Relaxed structures: Fd-3m LaPt2(110) on Fm-3m CaF2(110)

1 cell of LaPt2(110) on 2 of CaF2(110), with [1-10] along [001]; the film is strained by −1.6% and −1.6% in the plane and +2.0% along its normal. The learned potential PET-MAD placed the film on the substrate, for up to three pairs of terminations. DFT then relaxed up to 6 Å on each side of the interface, with the rest of the substrate held and the rest of the film rigid, and the same atoms of each slab alone.

The interface (20 Ca, 40 F, 10 La and 20 Pt atoms), relaxed in r2SCAN+rVV10:
90
Lattice="0 5.4269 0 -7.6747 0 0 0 0 46.08" pbc="T T F"
F -7.672 1.426 6.79
F -3.835 1.426 6.79
F -7.671 4 6.798
F -3.834 4 6.798
Ca -5.753 2.713 6.978
Ca -1.916 2.713 6.978
Ca -7.673 0 8.649
Ca -3.836 0 8.649
F -5.754 1.349 8.752
F -1.917 1.349 8.752
F -5.754 4.078 8.754
F -1.916 4.078 8.754
F -7.673 1.355 10.636
F -3.836 1.355 10.636
F -7.674 4.071 10.637
F -3.836 4.071 10.637
Ca -5.755 2.713 10.672
Ca -1.918 2.713 10.672
Ca -3.837 0 12.566
Ca 0 0 12.566
F -5.756 1.357 12.566
F -1.919 1.357 12.566
F -5.756 4.07 12.566
F -1.919 4.07 12.566
F -3.837 1.357 14.484
F 0 1.357 14.484
Ca -5.756 2.713 14.484
Ca -1.919 2.713 14.484
F -3.837 4.07 14.484
F 0 4.07 14.484
Ca -3.837 0 16.403
Ca 0 0 16.403
F -5.756 1.357 16.403
F -1.919 1.357 16.403
F -5.756 4.07 16.403
F -1.919 4.07 16.403
F -3.837 1.357 18.322
F 0 1.357 18.322
Ca -5.756 2.713 18.322
Ca -1.919 2.713 18.322
F -3.837 4.07 18.322
F 0 4.07 18.322
Ca -3.822 0.005 20.19
F -5.775 1.373 20.223
F -1.889 4.042 20.238
Ca -0.019 0.006 20.292
F -1.895 1.351 20.274
F -5.79 4.104 20.272
F -3.868 1.432 22.03
Ca -5.795 2.791 22.149
F -3.753 4.08 22.075
F -7.607 1.401 22.211
Ca -1.903 2.638 22.24
F -0.158 4.122 22.343
Ca -3.955 0.066 23.797
F -1.916 0.935 23.988
F -5.719 4.176 23.962
F -5.594 1.554 24.08
Ca -7.437 0.176 24.322
F -3.045 3.788 24.822
La -4.918 2.799 26.289
La -2.449 5.372 26.857
Pt -7.463 1.381 27.037
Pt -7.426 4.083 27.012
Pt -5.224 0.054 27.744
Pt -1.779 2.747 28.144
Pt -3.616 1.382 29.517
Pt -3.624 4.117 29.523
La -6.319 2.739 29.576
La -0.707 0.033 29.704
Pt -5.533 0.036 30.968
Pt -1.735 2.755 30.983
La -2.652 0.042 32.361
Pt -7.467 1.402 32.357
La -4.612 2.759 32.36
Pt -7.472 4.115 32.358
Pt -5.551 0.043 33.763
Pt -1.712 2.754 33.766
Pt -3.63 1.399 35.12
Pt -3.634 4.111 35.121
La -0.865 0.044 35.25
La -6.41 2.757 35.248
Pt -5.513 0.043 36.49
Pt -1.757 2.754 36.496
Pt -7.471 1.404 37.833
Pt -7.47 4.117 37.83
La -2.414 0.053 38.735
La -4.853 2.767 38.725
Pt -5.364 0.053 39.119
Pt -1.901 2.765 39.127

The strained slab of Fd-3m LaPt2(110) alone (10 La and 20 Pt atoms), relaxed in r2SCAN+rVV10:
30
Lattice="0 5.4269 0 -7.6747 0 0 0 0 25.6" pbc="T T F"
La -2.414 0.079 6.598
La -4.804 2.793 6.595
Pt -7.443 1.435 7.099
Pt -7.446 4.148 7.099
Pt -5.252 0.076 7.829
Pt -1.963 2.789 7.82
Pt -3.6 1.43 9.457
Pt -3.604 4.143 9.457
La -0.798 0.074 9.598
La -6.407 2.788 9.597
Pt -5.495 0.075 10.921
Pt -1.709 2.788 10.923
La -2.621 0.075 12.309
Pt -7.436 1.434 12.305
La -4.58 2.791 12.308
Pt -7.44 4.147 12.306
Pt -5.52 0.075 13.712
Pt -1.68 2.786 13.714
Pt -3.599 1.431 15.069
Pt -3.603 4.143 15.07
La -0.834 0.076 15.198
La -6.378 2.789 15.197
Pt -5.481 0.075 16.438
Pt -1.725 2.786 16.445
Pt -7.439 1.436 17.782
Pt -7.438 4.149 17.779
La -2.382 0.085 18.684
La -4.822 2.8 18.673
Pt -5.332 0.086 19.068
Pt -1.87 2.798 19.075

The strained slab of Fd-3m LaPt2(110) alone (10 La and 20 Pt atoms), relaxed in r2SCAN+rVV10:
30
Lattice="0 5.4269 0 -7.6747 0 0 0 0 26.88" pbc="T T F"
Pt -5.548 1.856 6.744
La -2.771 1.857 7.474
La -5.147 4.569 7.644
Pt -0.183 0.486 8.064
Pt -0.171 3.217 8.067
Pt -2.364 4.559 8.851
Pt -5.923 1.843 9.378
Pt -3.959 0.473 10.599
La -1.198 1.84 10.627
Pt -3.953 3.205 10.598
La -6.813 4.555 10.676
Pt -1.993 4.554 11.972
Pt -5.803 1.841 12.091
Pt -0.095 0.484 13.422
La -2.951 1.839 13.425
Pt -0.091 3.198 13.421
La -4.91 4.555 13.424
Pt -5.85 1.839 14.828
Pt -2.01 4.55 14.83
La -6.805 4.551 16.189
Pt -3.933 0.473 16.25
La -1.223 1.838 16.269
Pt -3.925 3.199 16.256
Pt -5.868 1.836 17.525
Pt -2.373 4.558 18.042
Pt -0.159 0.471 18.786
Pt -0.156 3.218 18.783
La -5.099 4.562 19.309
La -2.667 1.847 19.529
Pt -5.528 1.85 20.132

The interface (20 Ca, 40 F, 10 La and 20 Pt atoms), relaxed in r2SCAN+rVV10:
90
Lattice="0 5.4269 0 -7.6747 0 0 0 0 46.08" pbc="T T F"
F -7.672 1.426 7.002
F -3.835 1.426 7.002
F -7.671 4 7.01
F -3.834 4 7.01
Ca -5.753 2.713 7.19
Ca -1.916 2.713 7.19
Ca -7.673 0 8.861
Ca -3.836 0 8.861
F -5.754 1.349 8.964
F -1.917 1.349 8.964
F -5.754 4.078 8.966
F -1.916 4.078 8.966
F -7.673 1.355 10.848
F -3.836 1.355 10.848
F -7.674 4.071 10.849
F -3.836 4.071 10.849
Ca -5.755 2.713 10.884
Ca -1.918 2.713 10.884
Ca -3.837 0 12.778
Ca 0 0 12.778
F -5.756 1.357 12.778
F -1.919 1.357 12.778
F -5.756 4.07 12.778
F -1.919 4.07 12.778
F -3.837 1.357 14.696
F 0 1.357 14.696
Ca -5.756 2.713 14.696
Ca -1.919 2.713 14.696
F -3.837 4.07 14.696
F 0 4.07 14.696
Ca -3.837 0 16.615
Ca 0 0 16.615
F -5.756 1.357 16.615
F -1.919 1.357 16.615
F -5.756 4.07 16.615
F -1.919 4.07 16.615
F -3.837 1.357 18.534
F 0 1.357 18.534
Ca -5.756 2.713 18.534
Ca -1.919 2.713 18.534
F -3.837 4.07 18.534
F 0 4.07 18.534
Ca -7.674 0.001 20.415
F -5.748 1.357 20.41
F -1.927 4.072 20.404
Ca -3.839 0.001 20.463
F -1.933 1.358 20.481
F -5.743 4.069 20.488
F -7.596 1.381 22.295
F -0.091 4.055 22.303
F -3.949 1.35 22.395
Ca -5.745 2.721 22.381
Ca -1.932 2.712 22.363
F -3.713 4.09 22.4
F -1.943 1.228 24.008
F -5.728 4.262 23.982
Ca -0.007 0.008 24.082
Ca -3.828 0.01 24.325
F -5.839 1.415 24.555
F -1.847 4.084 24.598
Pt -1.69 1.374 26.454
Pt -5.986 4.174 26.45
La -6.436 1.474 27.049
La -1.227 4.08 27.129
Pt -3.843 0.063 27.676
Pt -3.843 2.777 27.723
Pt -1.907 1.389 29.079
Pt -5.789 4.166 29.076
La -4.893 1.432 30.336
Pt -0.016 0.062 30.441
Pt -0.013 2.776 30.417
La -2.822 4.122 30.351
Pt -1.932 1.42 31.791
Pt -5.771 4.136 31.789
Pt -3.854 0.067 33.196
La -6.71 1.422 33.199
Pt -3.85 2.781 33.195
La -0.994 4.138 33.197
Pt -1.91 1.422 34.592
Pt -5.793 4.135 34.592
La -4.903 1.421 35.931
La -2.81 4.134 35.933
Pt -0.02 0.062 36.051
Pt -0.01 2.775 36.051
Pt -1.637 1.423 37.741
Pt -6.095 4.139 37.77
Pt -3.859 0.067 38.413
Pt -3.861 2.78 38.412
La -6.523 1.428 38.977
La -1.215 4.138 38.986

The strained slab of Fd-3m LaPt2(110) alone (10 La and 20 Pt atoms), relaxed in r2SCAN+rVV10:
30
Lattice="0 5.4269 0 -7.6747 0 0 0 0 26.88" pbc="T T F"
La -6.166 1.415 6.856
Pt -5.728 4.128 7.339
Pt -1.372 1.415 7.527
La -0.781 4.128 8.431
Pt -3.75 0.065 8.639
Pt -3.749 2.765 8.639
Pt -5.723 4.127 10.023
Pt -1.931 1.414 10.101
La -5.012 1.414 11.07
Pt -0.028 0.046 11.437
Pt -0.029 2.781 11.438
La -2.878 4.127 11.366
Pt -1.931 1.412 12.783
Pt -5.771 4.128 12.78
Pt -3.853 0.059 14.187
La -6.709 1.414 14.19
Pt -3.849 2.773 14.186
La -0.994 4.13 14.189
Pt -1.909 1.414 15.583
Pt -5.793 4.127 15.583
La -4.902 1.413 16.922
La -2.809 4.127 16.925
Pt -0.019 0.054 17.043
Pt -0.009 2.768 17.043
Pt -1.636 1.416 18.733
Pt -6.094 4.131 18.762
Pt -3.858 0.059 19.405
Pt -3.86 2.772 19.404
La -6.522 1.42 19.969
La -1.215 4.13 19.977
